Relaxed surfaces of La2Pt3GaSi4 (Ibam)

Miller indices refer to the conventional cell with roughly a = 10.2 Å, b = 11.8 Å, c = 6.2 Å. A slab's termination, or an adsorbate's site, needn't be the most stable one. Unless it was free, the lattice is the bulk crystal's, which may come from another functional.

A (101) slab (4 Ga, 8 La, 12 Pt and 16 Si atoms), relaxed in r2SCAN:
40
Lattice="8.3774 0 0 -0.0172 8.3774 0 0 0 24.8546" pbc="T T F"
Si 7.363 0.913 8.022
Pt 2.801 5.232 8.191
La 5.772 3.682 8.401
Si 5.062 0.526 8.506
Ga 2.67 2.753 8.462
Si 0.367 5.145 8.542
La 1.86 8.089 8.58
Pt 7.05 7.018 8.736
Si 4.639 6.532 8.967
Pt 0.209 2.688 9.098
Pt 4.174 1.809 10.423
Si 8.283 6.352 10.683
Ga 1.67 1.703 11.034
Si 7.836 3.925 11.038
La 2.619 4.786 11.044
Pt 5.844 5.861 11.127
Si 3.927 7.821 11.073
La 6.988 0.736 11.274
Si 5.399 3.48 11.658
Pt 1.603 7.611 11.853
Pt 0.604 2.995 13.001
Si 5.185 7.126 13.197
La 3.613 1.493 13.58
Pt 4.74 4.745 13.727
Ga 0.555 0.526 13.821
Si 6.657 2.785 13.781
La 7.966 5.82 13.81
Si 2.748 6.682 13.817
Si 2.301 4.254 14.171
Pt 6.428 0.42 14.432
Pt 1.998 7.919 15.757
Si 5.945 4.075 15.888
Pt 3.535 3.589 16.118
Si 5.54 1.703 16.349
La 0.347 2.517 16.275
Si 1.84 5.461 16.313
Ga 7.914 7.853 16.393
La 4.813 6.924 16.454
Pt 7.783 5.374 16.664
Si 3.239 1.316 16.832

A (010) slab (4 Ga, 8 La, 12 Pt and 16 Si atoms), relaxed in r2SCAN:
40
Lattice="6.1048 0 0 0 10.1394 0 0 0 27.9128" pbc="T T F"
Si 1.199 9.979 8.259
Si 4.92 9.979 8.259
Pt 3.059 8.785 9.181
La 0.007 7.279 9.298
Pt 0.007 1.629 9.403
La 3.059 2.547 9.411
Si 3.059 6.475 9.742
Si 0.007 3.92 9.816
Ga 1.511 10.121 10.849
Ga 4.607 10.121 10.849
Pt 1.617 5.132 11.161
Pt 4.502 5.132 11.161
Si 0.007 6.578 12.324
Si 3.059 3.542 12.369
La 0.007 2.368 12.503
La 3.059 7.828 12.538
Pt 3.059 1.142 12.564
Pt 0.007 8.966 12.575
Si 1.551 5.057 13.759
Si 4.568 5.057 13.759
Si 1.515 0.001 14.121
Si 4.603 0.001 14.121
Pt 0.007 3.916 15.316
Pt 3.059 6.231 15.304
La 0.007 7.37 15.342
La 3.059 2.69 15.377
Si 0.007 1.516 15.511
Si 3.059 8.619 15.556
Pt 1.449 10.065 16.719
Pt 4.669 10.065 16.719
Ga 1.555 5.076 17.03
Ga 4.564 5.076 17.03
Si 3.059 1.138 18.064
Si 0.007 8.722 18.138
La 0.007 2.511 18.468
Pt 3.059 3.429 18.476
La 3.059 7.918 18.582
Pt 0.007 6.413 18.699
Si 1.867 5.218 19.621
Si 4.251 5.218 19.621

A (021) slab (10 Ga, 20 La, 30 Pt and 40 Si atoms), relaxed in r2SCAN:
100
Lattice="10.1394 0 0 0 17.0213 0 0 0 24.4434" pbc="T T F"
Si 0.069 1.059 7.85
Si 1.421 3.145 7.837
Ga 4.949 5.332 7.774
Si 5.001 9.57 7.85
Si 3.649 11.656 7.837
Ga 0.12 13.843 7.774
Si 5.091 0.897 7.948
Si 10.118 9.408 7.948
La 7.421 3.096 8.034
Si 1.22 7.287 8.024
Pt 3.642 7.541 7.954
La 7.565 7.472 7.975
La 7.788 11.607 8.034
Si 3.85 15.798 8.024
La 7.644 15.983 7.975
Pt 1.427 16.051 7.954
Pt 3.868 3 8.146
Pt 1.201 11.511 8.146
Pt 0.098 5.122 8.316
Pt 4.972 13.633 8.316
Pt 8.858 1.16 9.944
Si 0.033 3.193 9.943
Pt 6.351 9.671 9.944
Si 5.037 11.703 9.943
La 2.483 1.02 10.041
La 2.587 9.531 10.041
Si 6.455 0.926 10.149
La 2.668 5.279 10.104
Si 8.634 5.402 10.059
Ga 5.1 7.429 10.051
Si 8.754 9.436 10.149
La 2.401 13.79 10.104
Si 6.575 13.913 10.059
Ga 10.109 15.939 10.051
Si 5.074 3.052 10.191
Pt 6.279 5.157 10.191
Pt 10.118 7.345 10.234
Si 10.135 11.562 10.191
Pt 8.931 13.667 10.191
Pt 5.091 15.856 10.234
Pt 1.215 3.349 12.087
Si 10.115 5.449 12.108
Pt 3.854 11.859 12.087
Si 5.095 13.959 12.108
Ga 0.021 1.095 12.222
Pt 5.093 1.095 12.222
La 7.763 3.208 12.192
Si 1.454 7.58 12.188
Ga 5.049 9.605 12.222
Pt 10.116 9.605 12.222
La 7.446 11.719 12.192
Si 3.615 16.09 12.188
Si 3.615 3.121 12.256
Si 5.095 5.251 12.336
La 7.446 7.492 12.251
Si 1.454 11.631 12.256
Si 10.115 13.762 12.336
La 7.763 16.003 12.251
Pt 3.854 7.352 12.356
Pt 1.215 15.862 12.356
Pt 5.091 3.355 14.209
Pt 10.118 11.866 14.209
Si 6.455 1.264 14.295
La 2.401 5.421 14.339
Pt 8.931 5.544 14.253
Si 10.135 7.649 14.252
Si 8.754 9.774 14.295
La 2.668 13.932 14.339
Pt 6.279 14.054 14.253
Si 5.074 16.159 14.252
La 2.483 1.17 14.403
Ga 10.109 3.271 14.393
Si 6.575 5.298 14.384
La 2.587 9.68 14.403
Ga 5.1 11.782 14.393
Si 8.634 13.809 14.384
Pt 8.858 1.029 14.5
Si 5.037 7.507 14.501
Pt 6.351 9.54 14.5
Si 0.033 16.018 14.501
Pt 4.972 5.578 16.127
Pt 0.098 14.088 16.127
Pt 1.201 7.7 16.297
Pt 3.868 16.211 16.297
Si 3.85 3.413 16.419
La 7.788 7.604 16.41
Si 1.22 11.924 16.419
La 7.421 16.115 16.41
Si 5.091 1.293 16.496
Pt 1.427 3.16 16.489
La 7.644 3.228 16.469
Si 10.118 9.803 16.496
Pt 3.642 11.67 16.489
La 7.565 11.739 16.469
Si 0.069 1.13 16.594
Si 3.649 7.555 16.606
Si 5.001 9.641 16.594
Si 1.421 16.066 16.606
Ga 0.12 5.368 16.67
Ga 4.949 13.879 16.67

A (121) slab (6 Ga, 12 La, 18 Pt and 24 Si atoms), relaxed in r2SCAN:
60
Lattice="8.3774 0 0 -3.9116 11.1703 0 0 0 27.3356" pbc="T T F"
La 0.869 7.101 8.024
La 5.876 4.157 8.051
Ga 0.756 3.881 8.542
Si 3.937 6.788 8.7
Si 5.686 1.167 8.858
Si -2.063 7.139 9.096
Pt 3.077 4.583 9.2
Pt -1.272 9.391 9.234
Pt -0.436 1.8 9.447
Si 1.075 10.061 9.391
Si 1.27 0.192 9.957
Si 4.206 2.699 10.134
Pt 2.702 8.381 10.101
Pt -0.801 5.426 10.332
Si 5.014 8.967 10.524
Ga 1.674 6.072 10.761
Pt 3.579 0.419 10.855
Si 6.648 3.203 10.899
La 1.501 2.976 11.655
La 4.758 5.748 11.652
La 2.992 11.163 11.728
La -0.243 8.355 11.828
Si -2.269 10.944 12.465
Pt 4.777 2.518 12.616
Ga 2.805 8.098 12.682
Si -0.53 5.269 12.773
Pt 5.289 8.682 12.982
Si 4.147 0.159 13.213
Si 7.15 2.883 13.332
Pt 1.789 5.802 13.306
Pt 0.452 1.253 14.03
Si 3.469 4.172 14.003
Si -1.906 6.896 14.123
Pt 1.418 9.543 14.354
Si 2.771 1.786 14.563
Pt 5.842 4.537 14.72
Ga 3.902 10.128 14.654
Si 0.599 7.281 14.87
La -1.427 9.871 15.508
La 3.715 7.062 15.608
La 5.86 1.306 15.684
La 0.741 4.079 15.681
Si 3.971 3.852 16.436
Pt -1.338 6.635 16.481
Ga 0.567 0.983 16.574
Si 1.694 9.259 16.812
Pt 3.043 1.629 17.004
Si 6.413 4.356 17.201
Pt 4.005 9.844 17.235
Si 0.972 6.863 17.378
Pt 2.677 5.255 17.889
Si -2.745 8.165 17.945
Pt -0.836 2.472 18.136
Pt -0.398 8.834 18.102
Si 0.393 11.087 18.24
Si 4.933 5.888 18.478
Si 6.682 0.267 18.636
Ga 1.485 3.174 18.793
La 4.743 2.898 19.284
La -2.539 11.124 19.311

A (130) slab (6 Ga, 12 La, 18 Pt and 24 Si atoms), relaxed in r2SCAN:
60
Lattice="6.1048 0 0 3.0524 16.3241 0 0 0 26.8152" pbc="T T F"
Si 6.05 16.002 7.858
Ga 4.541 12.112 8.028
La 2.959 14.92 8.4
Si 1.663 1.386 8.82
Si 4.348 1.373 8.814
Pt 6.026 13.894 8.922
Si 3.037 5.527 9.06
La 6.08 4.269 9.255
Pt 3.022 3.234 9.484
Pt 3.091 11.406 9.916
Pt 1.635 7.212 9.998
Pt 4.482 7.174 10.001
La 6.172 10.176 10.079
Pt 6.059 0.775 10.431
Si 3.092 9.115 10.378
Si 7.583 13.047 10.506
Si 4.598 13.123 10.727
La 6.058 16.003 11.18
Ga 1.535 2.533 11.516
Ga 4.5 2.537 11.525
Si 6.113 6.399 11.53
Si 2.912 14.933 11.576
La 3.04 5.278 12.207
Si 1.568 8.324 12.316
Si 4.588 8.327 12.32
Si 6.234 12.356 12.535
Pt 6.082 4.253 12.646
La 3.101 11.172 12.967
Pt 4.542 14.034 13.148
Pt 6.143 9.994 13.196
Pt 3.014 2.022 13.619
Pt 7.668 14.307 13.667
La 6.056 0.844 13.849
Pt 3.075 7.763 14.169
Si 5.975 15.985 14.28
Si 1.485 3.692 14.499
Si 4.569 3.689 14.495
La 6.117 6.739 14.608
Si 3.193 13.407 15.239
Si 3.045 5.617 15.286
Ga 4.658 9.479 15.29
Ga 7.622 9.483 15.299
La 6.152 12.337 15.635
Si 7.612 15.217 16.088
Si 4.626 15.294 16.309
Si 6.066 2.901 16.437
Pt 3.099 11.241 16.385
La 2.986 1.84 16.736
Pt 1.418 4.804 16.817
Pt 4.676 4.842 16.814
Pt 6.066 0.61 16.899
Pt 6.136 8.782 17.331
La 3.077 7.747 17.56
Si 6.121 6.489 17.755
Pt 6.183 14.446 17.893
Si 4.809 10.643 18.001
Si 7.494 10.63 17.995
La 3.146 13.42 18.415
Ga 7.669 16.229 18.787
Si 6.16 12.339 18.957

A (211) slab (6 Ga, 12 La, 18 Pt and 24 Si atoms), relaxed in r2SCAN:
60
Lattice="8.3774 0 0 -2.2072 11.8257 0 0 0 26.6259" pbc="T T F"
Si 6.634 4.528 8.042
La 1.471 3.834 8.208
Si 4.244 5.074 8.237
Si 7.122 2.242 8.509
Ga -0.41 8.704 8.651
Pt 4.823 2.743 8.947
La 2.652 7.693 9.084
Pt -0.353 6.188 9.181
Si 2.93 1.007 9.44
Pt 5.506 8.848 9.533
Si 5.611 6.458 9.649
Pt 0.517 1.556 9.945
Pt 0.922 10.405 9.939
La 3.684 11.625 10.133
Ga -1.585 10.895 10.162
Pt 3.549 4.735 10.699
Si 1.236 5.595 10.867
Si 4.127 2.403 11.206
La 6.882 3.915 11.243
Si 1.703 3.085 11.384
Si 4.404 8.717 11.61
La -0.742 7.974 11.839
Si 2.028 9.389 11.783
Si 4.92 6.276 12.136
Ga 7.84 1.059 12.274
Pt 2.56 7.02 12.424
La 2.516 0.186 12.641
Pt 5.723 10.36 12.801
Pt 5.377 1.46 13.004
Si 0.574 5.261 13.297
Si 3.372 10.877 13.329
Pt 0.776 2.852 13.622
Pt 6.601 5.778 13.825
La 3.637 4.126 13.984
Pt 1.386 9.118 14.202
Ga 6.691 3.253 14.352
Si -0.974 9.861 14.49
Si 1.918 6.749 14.842
La 4.688 8.163 14.787
Si -0.458 7.421 15.016
Si 4.45 1.227 15.242
La 7.649 0.397 15.383
Si 2.026 1.909 15.42
Si 2.709 10.543 15.759
Pt 0.397 11.402 15.926
La 0.262 4.513 16.493
Ga 5.531 5.243 16.464
Pt 5.636 2.756 16.681
Pt 3.024 5.733 16.687
Si -1.665 9.68 16.977
Pt 6.817 7.29 17.093
Si 3.223 3.305 17.186
Pt 4.298 9.95 17.445
La 1.294 8.445 17.542
Pt 1.33 1.569 17.679
Ga 4.356 7.434 17.975
Si 7.409 2.07 18.117
La 4.682 0.478 18.418
Si -0.298 11.064 18.389
Si 5.69 11.61 18.584
